Relaxed structures from a DFT study of one Y atom on free-standing monolayer 1H-WS2 with a vacancy of one W and three of its S neighbours (cut from the upper face)

They can include metastable forms and reference structures, such as a clean host or a free molecule. Learned potentials proposed many of the starting structures, and made any amorphous part.

A slab (S51W26Y, net moment 1 μB), relaxed in r2SCAN+rVV10:
78
Lattice="14.2655 8.2362 0 -14.2655 8.2362 0 0 0 17" pbc="T T F"
S -1.553 15.496 6.621
S -3.14 1.882 6.68
S -1.588 4.613 6.749
S 9.415 7.293 6.677
S -3.288 12.717 6.668
S 7.849 4.537 6.783
S 1.623 4.57 6.792
S 4.731 4.563 6.841
S -3.186 7.328 6.831
S 3.181 7.346 6.839
S 6.321 7.343 6.831
S 0.014 7.35 6.81
S -11.113 9.979 6.845
S -4.788 10.026 6.823
S -1.57 10.081 6.791
S 1.603 10.104 6.831
S 0.177 12.903 6.765
S -7.928 4.595 6.914
S -4.764 4.57 6.866
S -9.586 7.303 6.903
S -6.373 7.301 6.883
S -7.964 10.04 6.856
S 4.772 10.104 6.873
S 7.942 10.101 6.851
S 3.207 12.891 6.871
S 0.072 1.499 7.212
W 11.105 8.197 8.08
W -1.668 13.702 8.062
W -1.507 2.767 8.218
W 1.592 2.773 8.332
W 0.009 5.489 8.346
W -3.177 10.978 8.341
W -4.781 13.709 8.265
W -4.671 2.708 8.38
W 4.726 2.741 8.417
W -3.15 5.489 8.388
W 3.163 5.508 8.401
W 6.326 5.496 8.38
W -7.956 8.233 8.441
W -4.763 8.229 8.414
W 7.95 8.238 8.364
W -1.583 8.255 8.37
W 1.589 8.264 8.389
W 4.759 8.254 8.415
W -6.36 10.973 8.387
W -0.007 11.037 8.351
W 3.169 11.019 8.419
W 6.366 10.988 8.45
W 1.665 13.817 8.448
W -9.522 5.506 8.484
W -6.326 5.483 8.457
W -11.162 8.243 8.465
S 1.124 15.778 9.568
S 9.652 7.301 9.824
S 11.404 9.857 9.828
S -3.15 12.903 9.822
S -0.119 12.987 9.841
S -1.531 4.508 9.887
S 1.546 4.567 9.935
S 7.944 4.596 9.906
S -0.003 7.32 9.923
S 6.374 7.327 9.948
S -4.746 10.088 9.943
S -1.581 10.104 9.915
S 1.545 10.11 9.941
S 3.068 1.862 9.989
S -4.687 4.529 9.969
S -7.906 4.572 10.031
S 4.748 4.589 9.962
S -6.341 7.329 10.002
S -3.146 7.32 9.954
S 3.16 7.339 9.966
S -9.582 7.381 10.02
S 8.01 10.04 9.958
S -7.941 10.085 9.976
S 4.754 10.077 9.989
S 3.119 12.833 10.016
Y -1.607 15.424 10.379

A slab (S51W26Y, net moment 1 μB), relaxed in r2SCAN+rVV10:
78
Lattice="14.2655 8.2362 0 -14.2655 8.2362 0 0 0 17" pbc="T T F"
S -3.169 1.829 6.782
S -1.611 4.673 6.779
S 9.415 7.295 6.781
S -4.785 4.563 6.915
S 1.597 4.593 6.853
S 4.71 4.553 6.904
S 7.866 4.551 6.877
S -6.384 7.31 6.938
S 6.293 7.331 6.889
S -3.203 7.357 6.889
S -0.008 7.383 6.877
S 3.153 7.35 6.903
S -7.985 10.046 6.926
S -4.79 10.066 6.903
S -1.588 10.116 6.904
S 1.573 10.127 6.926
S 4.743 10.109 6.938
S 7.92 10.098 6.915
S -3.18 12.791 6.853
S 0.033 1.744 7.009
S -7.961 4.596 6.978
S -9.606 7.296 6.999
S -11.163 9.941 6.97
S 0.076 12.933 6.97
S 3.145 12.906 6.998
S -1.49 15.572 7.014
W -1.553 2.859 8.277
W 11.015 8.149 8.281
W -4.697 2.711 8.446
W 1.534 2.813 8.422
W -3.178 5.506 8.434
W -0.014 5.513 8.401
W 6.301 5.491 8.448
W 9.483 5.491 8.402
W 7.909 8.234 8.435
W -1.605 8.269 8.447
W -1.672 13.737 8.42
W 4.701 2.737 8.488
W -6.341 5.484 8.509
W 3.141 5.506 8.462
W -7.957 8.233 8.512
W -4.78 8.245 8.473
W 1.569 8.272 8.463
W 4.735 8.252 8.473
W -6.38 10.977 8.464
W -3.199 10.998 8.462
W -0.021 11.032 8.487
W 3.157 11.009 8.511
W 6.346 10.985 8.509
W -9.529 5.501 8.576
W -11.118 8.172 8.628
W 1.63 13.776 8.628
Y -0.407 0.244 9.294
S -2.892 1.67 9.917
S -4.708 4.537 10.022
S -1.56 4.561 9.952
S 1.512 4.594 10.006
S 4.724 4.587 10.028
S 7.905 4.592 9.994
S -3.175 7.326 10.014
S -0.024 7.329 9.994
S 3.142 7.335 10.028
S 6.334 7.322 10.014
S 9.536 7.306 9.954
S 7.982 10.044 10.023
S -7.963 10.087 10.047
S -4.782 10.083 10.029
S -1.611 10.087 10.028
S 1.547 10.088 10.046
S -3.224 12.865 10.006
S 3.048 1.872 10.056
S -7.901 4.561 10.097
S -6.338 7.326 10.059
S -9.492 7.351 10.14
S 4.752 10.061 10.059
S 3.153 12.779 10.139
S -0.1 12.897 10.054
S 1.636 15.526 10.221

A slab (S51W26Y, net moment 1 μB), relaxed in r2SCAN+rVV10:
78
Lattice="14.2655 8.2362 0 -14.2655 8.2362 0 0 0 17" pbc="T T F"
Y 1.512 2.566 5.999
S -1.625 4.593 7.727
S 1.613 4.61 7.738
S -0.013 1.713 7.757
S 4.774 4.553 7.825
S -9.544 7.265 7.842
S -3.196 7.313 7.831
S 3.189 7.321 7.838
S 9.502 7.314 7.801
S -0.01 7.359 7.791
S -11.059 9.977 7.804
S -7.921 10.042 7.848
S 11.094 10.044 7.769
S -1.592 10.072 7.845
S 1.586 10.07 7.842
S -6.335 12.793 7.849
S -3.149 12.777 7.825
S 0.04 12.841 7.826
S -4.78 4.539 7.853
S -6.356 7.286 7.862
S 6.343 7.314 7.853
S -4.765 10.043 7.853
S 4.763 10.064 7.867
S 7.925 10.054 7.872
S 3.155 12.834 7.864
S 6.324 12.79 7.888
S -1.284 15.65 8.335
W -1.529 2.771 9.228
W 1.526 2.764 9.252
W -0.019 5.482 9.297
W 11.096 8.187 9.304
W 4.747 2.739 9.395
W -6.342 5.463 9.433
W -3.164 5.463 9.374
W 3.176 5.461 9.378
W 6.338 5.477 9.403
W -11.132 8.176 9.395
W -7.947 8.213 9.409
W -4.767 8.213 9.415
W -1.596 8.225 9.382
W 1.581 8.222 9.383
W 4.758 8.223 9.42
W 7.935 8.212 9.42
W 9.55 10.94 9.4
W -6.346 10.96 9.414
W -3.184 10.962 9.419
W -0.003 10.982 9.406
W 3.165 10.973 9.415
W 6.345 10.96 9.443
W -4.736 13.721 9.394
W -1.598 13.656 9.375
W 1.558 13.726 9.431
W 4.725 13.719 9.436
S 1.186 15.782 10.394
S -2.949 1.741 10.871
S 3.014 1.835 10.877
S -1.52 4.497 10.879
S 1.505 4.508 10.876
S -0.009 7.275 10.914
S 9.582 7.311 10.947
S -4.717 4.532 10.966
S 4.736 4.553 10.962
S -6.356 7.303 10.983
S -3.16 7.282 10.954
S 3.151 7.281 10.954
S 6.346 7.299 10.98
S -9.578 7.351 10.974
S -4.765 10.044 10.983
S -1.584 10.043 10.964
S 1.571 10.043 10.96
S 4.745 10.049 10.993
S 7.969 10.039 10.985
S -7.954 10.05 10.967
S -6.332 12.806 10.96
S -3.176 12.82 10.974
S -0.041 12.848 10.987
S 3.1 12.814 10.989
S 6.328 12.799 11.001

A slab (S51W26Y, net moment 1 μB), relaxed in r2SCAN+rVV10:
78
Lattice="14.2655 8.2362 0 -14.2655 8.2362 0 0 0 17" pbc="T T F"
S 0.015 2.056 6.751
S -1.773 15.431 6.75
S -3.207 1.851 6.892
S -1.627 4.638 6.926
S 1.644 4.64 6.928
S 9.435 7.326 6.926
S -3.196 12.728 6.928
S 4.759 4.548 7.013
S -3.179 7.329 7.037
S 3.195 7.344 7.036
S 6.33 7.324 7.037
S 0.015 7.36 6.997
S -11.104 9.939 6.974
S -7.925 10.023 7.042
S -4.763 10.033 7.036
S -1.56 10.077 7.013
S 1.622 10.087 7.041
S -6.367 12.779 6.997
S 0.106 12.883 6.974
S -7.92 4.572 7.125
S -4.769 4.57 7.057
S -9.511 7.261 7.095
S -6.34 7.291 7.086
S 4.781 10.081 7.086
S 7.923 10.08 7.057
S 3.221 12.842 7.094
Y -13.671 7.893 7.186
W -1.553 2.755 8.37
W 1.556 2.793 8.398
W 11.104 8.203 8.371
W -1.641 13.729 8.397
W 0.012 5.484 8.505
W -4.744 13.72 8.505
W -4.703 2.715 8.578
W -3.149 5.483 8.583
W 3.174 5.486 8.569
W 6.34 5.476 8.576
W -7.921 8.22 8.641
W -4.744 8.228 8.623
W -1.573 8.244 8.576
W 1.594 8.244 8.59
W 4.768 8.231 8.623
W 7.943 8.222 8.583
W -9.533 10.948 8.567
W -6.343 10.969 8.59
W -3.164 10.98 8.569
W 0.018 11.018 8.567
W 3.186 10.986 8.641
W -9.507 5.489 8.695
W -6.315 5.474 8.662
W -11.068 8.178 8.657
W 6.367 10.968 8.662
W 1.648 13.732 8.657
S -12.981 7.494 9.831
S -2.944 1.7 10.006
S 3.029 1.855 10.089
S -1.514 4.471 10.051
S 1.538 4.512 10.064
S 4.747 4.544 10.131
S 0.004 7.286 10.117
S 9.637 7.312 10.051
S -1.562 10.089 10.131
S -6.308 12.825 10.117
S -3.138 12.885 10.064
S -0.092 12.922 10.088
S -4.685 4.526 10.175
S -7.891 4.556 10.239
S -9.519 7.346 10.25
S -6.316 7.321 10.209
S -3.131 7.307 10.16
S 3.162 7.298 10.159
S 6.372 7.294 10.16
S 4.768 10.045 10.209
S 8.004 10.03 10.175
S -7.947 10.082 10.16
S -4.74 10.085 10.159
S 1.561 10.078 10.159
S 3.143 12.807 10.249

A slab (S51W26Y, net moment 1 μB), relaxed in r2SCAN+rVV10:
78
Lattice="14.2655 8.2362 0 -14.2655 8.2362 0 0 0 17" pbc="T T F"
Y -1.477 0.856 6.137
S -3.257 1.879 7.557
S -1.593 4.612 7.584
S 1.643 4.611 7.621
S 9.473 7.309 7.583
S -3.173 12.743 7.619
S 0.16 1.752 7.685
S -4.785 4.594 7.706
S 4.761 4.564 7.694
S -9.559 7.306 7.723
S -6.357 7.309 7.728
S -3.18 7.322 7.697
S 3.19 7.34 7.703
S 6.333 7.329 7.696
S 0.013 7.358 7.67
S -11.069 10.007 7.671
S -7.927 10.045 7.706
S -4.762 10.039 7.702
S -1.572 10.066 7.694
S 1.603 10.078 7.706
S 4.756 10.087 7.728
S 7.894 10.083 7.706
S -6.367 12.781 7.668
S 0.064 12.819 7.67
S 3.159 12.861 7.723
S -1.445 15.453 7.67
S -7.95 4.59 7.754
W -1.518 2.763 9.055
W 1.598 2.801 9.143
W 11.114 8.167 9.053
W -1.629 13.69 9.14
W -4.744 2.739 9.229
W -3.148 5.47 9.233
W 0.015 5.485 9.176
W 3.174 5.495 9.249
W 6.343 5.489 9.247
W -1.582 8.234 9.247
W 7.954 8.227 9.232
W -3.172 10.975 9.248
W -4.744 13.716 9.174
W -9.548 5.512 9.305
W -6.342 5.489 9.297
W -11.133 8.234 9.283
W -7.941 8.232 9.281
W -4.757 8.223 9.277
W 1.594 8.243 9.259
W 4.765 8.244 9.277
W -9.514 10.971 9.254
W -6.342 10.97 9.258
W 0.007 10.99 9.253
W 3.166 10.997 9.281
W 6.34 10.984 9.297
W 1.569 13.761 9.283
S -13.173 7.605 10.135
S 11.311 9.94 10.628
S -1.509 4.47 10.726
S 9.639 7.307 10.724
S 3.053 1.857 10.789
S -4.711 4.537 10.82
S 1.538 4.546 10.772
S 4.758 4.569 10.815
S -3.149 7.288 10.815
S 0.001 7.288 10.786
S 3.17 7.313 10.828
S 6.38 7.318 10.815
S 7.981 10.047 10.82
S -7.936 10.073 10.83
S -4.748 10.07 10.827
S -1.578 10.068 10.815
S 1.573 10.073 10.83
S -6.311 12.827 10.786
S -3.168 12.868 10.77
S -0.084 12.902 10.787
S -7.937 4.582 10.863
S -6.345 7.322 10.853
S -9.58 7.374 10.851
S 4.751 10.07 10.853
S 3.089 12.845 10.851

A slab (S51W26Y, net moment 1 μB), relaxed in r2SCAN+rVV10:
78
Lattice="14.2655 8.2362 0 -14.2655 8.2362 0 0 0 17" pbc="T T F"
S -3.152 1.823 6.779
S -1.595 4.662 6.782
S 9.424 7.285 6.774
S 4.725 4.545 6.904
S -4.769 4.556 6.916
S 1.614 4.589 6.853
S -6.367 7.302 6.94
S -3.187 7.348 6.892
S 3.168 7.344 6.906
S 6.305 7.323 6.89
S 0.007 7.377 6.879
S -7.97 10.038 6.927
S -4.775 10.057 6.904
S -1.573 10.108 6.906
S 1.589 10.12 6.93
S 4.757 10.102 6.941
S 7.935 10.091 6.914
S -6.385 12.778 6.877
S -3.165 12.783 6.85
S 0.052 1.72 7.023
S -7.945 4.588 6.98
S -9.588 7.286 7
S -11.146 9.93 6.969
S 0.09 12.921 6.971
S 3.159 12.899 7.003
S -1.486 15.557 6.992
W -1.528 2.848 8.28
W 11.026 8.144 8.267
W -4.679 2.703 8.444
W 1.545 2.811 8.414
W -3.161 5.496 8.436
W 0.001 5.507 8.402
W 6.316 5.484 8.448
W 7.924 8.226 8.432
W -1.59 8.26 8.45
W -4.766 13.719 8.399
W -1.654 13.729 8.42
W 4.716 2.731 8.488
W -6.324 5.475 8.511
W 3.157 5.499 8.464
W -7.941 8.224 8.513
W -4.764 8.237 8.475
W 4.75 8.244 8.476
W 1.584 8.264 8.467
W -6.365 10.969 8.464
W -3.183 10.99 8.462
W -0.005 11.023 8.491
W 3.172 11.002 8.516
W 6.361 10.977 8.511
W -9.513 5.493 8.579
W -11.098 8.162 8.629
W 1.643 13.77 8.63
Y 13.853 8.425 9.292
S 9.553 7.3 9.946
S 11.391 9.892 9.912
S -4.691 4.526 10.024
S -1.542 4.551 9.954
S 1.526 4.587 10.006
S 4.739 4.579 10.029
S 7.922 4.585 9.993
S -3.159 7.316 10.016
S -0.01 7.321 9.997
S 3.157 7.327 10.031
S 6.35 7.314 10.014
S 8 10.035 10.022
S -7.949 10.08 10.047
S -4.767 10.076 10.03
S -1.597 10.079 10.029
S -3.207 12.859 10.004
S 3.056 1.868 10.051
S -7.885 4.553 10.099
S -9.474 7.344 10.142
S -6.322 7.318 10.061
S 1.563 10.08 10.05
S 4.768 10.053 10.062
S 3.167 12.774 10.143
S -0.082 12.889 10.058
S -12.607 7.287 10.226

A slab (S51W26Y, net moment 1 μB), relaxed in r2SCAN+rVV10:
78
Lattice="14.2655 8.2362 0 -14.2655 8.2362 0 0 0 17" pbc="T T F"
S -0.002 1.913 6.776
S -1.623 4.595 6.86
S 1.62 4.594 6.859
S -3.177 7.34 6.94
S 3.174 7.34 6.94
S -0.001 7.368 6.903
S -11.12 9.956 6.945
S 11.118 9.954 6.947
S -4.756 4.551 6.953
S 4.754 4.551 6.952
S -9.532 7.267 6.996
S -6.343 7.308 6.971
S 6.34 7.308 6.97
S 9.529 7.266 6.996
S -7.931 10.052 6.972
S -4.757 10.08 6.986
S -1.575 10.148 6.979
S 1.573 10.148 6.979
S 4.755 10.08 6.986
S 7.929 10.052 6.972
S -6.336 12.805 7.006
S 6.333 12.805 7.006
S -3.17 12.862 7.05
S 3.167 12.862 7.052
S -0.001 13.157 7.09
Y 0.008 16.024 7.711
W -1.521 2.778 8.372
W 1.519 2.776 8.372
W -0.001 5.488 8.423
W -6.318 5.478 8.536
W -3.153 5.484 8.487
W 3.151 5.484 8.487
W 6.315 5.478 8.535
W -7.926 8.222 8.538
W -4.752 8.229 8.526
W 4.75 8.229 8.526
W 7.924 8.222 8.538
W -1.58 8.258 8.491
W 1.578 8.258 8.491
W -9.544 10.958 8.511
W 9.542 10.957 8.512
W -9.498 5.486 8.601
W 9.495 5.486 8.6
W -11.061 8.175 8.582
W 11.058 8.174 8.584
W -6.359 10.966 8.552
W -3.18 10.988 8.567
W 3.178 10.987 8.567
W 6.357 10.966 8.553
W -0.001 11.07 8.557
W -1.703 13.722 8.726
W 1.7 13.719 8.729
S -3.03 1.855 10.031
S 3.029 1.855 10.031
S -1.517 4.525 10.001
S 1.515 4.524 10
S -0.001 7.299 10.021
S -12.738 7.414 9.997
S 12.74 7.417 9.991
S -7.875 4.555 10.123
S -4.709 4.553 10.073
S 4.707 4.554 10.073
S 7.872 4.555 10.123
S -9.487 7.342 10.149
S -6.323 7.31 10.097
S -3.14 7.308 10.061
S 3.138 7.307 10.061
S 6.321 7.31 10.096
S 9.484 7.341 10.149
S -4.771 10.039 10.11
S 4.769 10.038 10.111
S -7.968 10.058 10.095
S -1.561 10.065 10.086
S 1.559 10.065 10.087
S 7.965 10.057 10.096
S -3.243 12.76 10.222
S -0.002 12.833 10.223
S 3.242 12.759 10.224

A slab (S51W26Y, net moment 1 μB), relaxed in r2SCAN+rVV10:
78
Lattice="14.2655 8.2362 0 -14.2655 8.2362 0 0 0 17" pbc="T T F"
S -3.151 1.819 6.884
S 0 1.817 6.875
S 3.162 1.83 6.894
S 1.605 4.644 6.885
S -1.599 4.658 6.872
S -12.728 7.348 6.926
S -9.459 7.308 6.901
S 9.431 7.291 6.872
S 12.692 7.328 6.875
S -3.22 12.761 6.885
S -0.004 12.818 6.894
S 3.206 12.773 6.901
S -4.742 4.548 6.999
S -7.884 4.552 6.993
S 4.74 4.554 6.998
S -6.326 7.306 7.008
S -3.174 7.345 7.001
S 3.173 7.348 7.003
S 6.318 7.312 7.002
S 0.003 7.383 6.981
S -7.952 10.059 7.001
S -4.777 10.051 7.003
S -1.574 10.089 6.997
S 1.578 10.093 7.001
S 4.775 10.061 7.008
S 7.956 10.069 6.999
S -6.393 12.778 6.981
W -1.502 2.829 8.352
W 1.531 2.812 8.377
W 11.064 8.122 8.352
W -11.09 8.162 8.386
W -1.67 13.741 8.377
W 1.652 13.759 8.386
W -4.676 2.7 8.533
W 4.694 2.709 8.539
W -9.514 5.493 8.5
W -3.148 5.486 8.537
W 0.002 5.5 8.483
W 3.152 5.491 8.54
W -7.941 8.22 8.549
W 7.94 8.219 8.537
W -3.18 10.997 8.54
W 3.176 11.003 8.549
W 0.001 11.053 8.539
W -4.762 13.72 8.483
W -6.316 5.473 8.567
W 6.316 5.477 8.56
W -4.757 8.233 8.575
W 4.756 8.239 8.575
W -1.585 8.264 8.56
W 1.586 8.267 8.562
W -6.366 10.965 8.562
W 6.367 10.969 8.567
Y -0.057 0.033 8.939
S -2.838 1.638 9.975
S 2.906 1.692 10.001
S -1.525 4.523 10.042
S 1.529 4.525 10.048
S 9.586 7.294 10.042
S -3.155 12.886 10.047
S -0.013 13.11 10.001
S -4.701 4.525 10.108
S 4.711 4.538 10.111
S -7.936 4.581 10.105
S 7.933 4.579 10.096
S -9.595 7.307 10.056
S -6.352 7.309 10.128
S -3.155 7.312 10.121
S 0.001 7.312 10.096
S 3.157 7.317 10.124
S 6.356 7.312 10.122
S -7.982 10.048 10.116
S 7.996 10.044 10.108
S -4.758 10.08 10.124
S -1.575 10.123 10.11
S 1.572 10.125 10.116
S 4.76 10.083 10.128
S 3.139 12.891 10.056

A slab (S51W26Y, net moment 1 μB), relaxed in r2SCAN+rVV10:
78
Lattice="14.2655 8.2362 0 -14.2655 8.2362 0 0 0 17" pbc="T T F"
S 0.002 2.073 6.713
S 12.475 7.203 6.714
S -3.174 1.836 6.918
S -1.631 4.682 6.924
S 1.631 4.659 6.93
S 9.398 7.314 6.924
S -3.216 12.736 6.93
S 4.737 4.547 7.029
S 0.009 7.397 7.003
S -11.152 9.928 6.997
S -1.566 10.102 7.028
S -6.398 12.772 7.003
S 0.095 12.937 6.997
S -4.771 4.569 7.08
S -9.52 7.264 7.128
S -6.349 7.294 7.111
S -3.19 7.345 7.054
S 6.313 7.332 7.054
S 3.186 7.361 7.051
S -7.949 10.019 7.061
S -4.779 10.039 7.051
S 1.618 10.117 7.06
S 4.778 10.094 7.111
S 7.926 10.089 7.08
S 3.218 12.854 7.128
S -7.923 4.579 7.157
Y -13.655 7.888 7.166
W -1.495 2.826 8.368
W 1.5 2.822 8.402
W 11.074 8.124 8.369
W -1.691 13.768 8.402
W 0.004 5.517 8.506
W 9.493 5.48 8.506
W -4.685 2.709 8.592
W -3.154 5.491 8.597
W 3.158 5.497 8.579
W 6.319 5.478 8.588
W -4.754 8.238 8.642
W 4.758 8.24 8.642
W 7.937 8.228 8.597
W -1.581 8.267 8.588
W 1.586 8.269 8.603
W -9.56 10.949 8.583
W -6.365 10.97 8.603
W -3.178 10.995 8.579
W 0.007 11.047 8.583
W -9.511 5.495 8.73
W -6.312 5.477 8.689
W -11.073 8.18 8.697
W -7.931 8.224 8.668
W 3.182 10.998 8.668
W 6.369 10.97 8.689
W 1.649 13.741 8.697
S -12.978 7.496 9.841
S -2.873 1.663 9.974
S 2.982 1.877 10.1
S -1.499 4.5 10.07
S 1.51 4.529 10.075
S 4.725 4.548 10.143
S 7.935 4.589 10.127
S -0.004 7.311 10.126
S 9.622 7.29 10.071
S -1.573 10.112 10.143
S -3.165 12.906 10.075
S -0.131 12.958 10.099
S -4.672 4.519 10.193
S -6.317 7.327 10.234
S -3.134 7.32 10.174
S 3.147 7.308 10.173
S 6.362 7.297 10.174
S 4.765 10.049 10.234
S 8.019 10.029 10.193
S -7.969 10.09 10.178
S -4.752 10.099 10.174
S 1.546 10.099 10.178
S -7.887 4.558 10.268
S -9.518 7.353 10.287
S 3.142 12.808 10.287
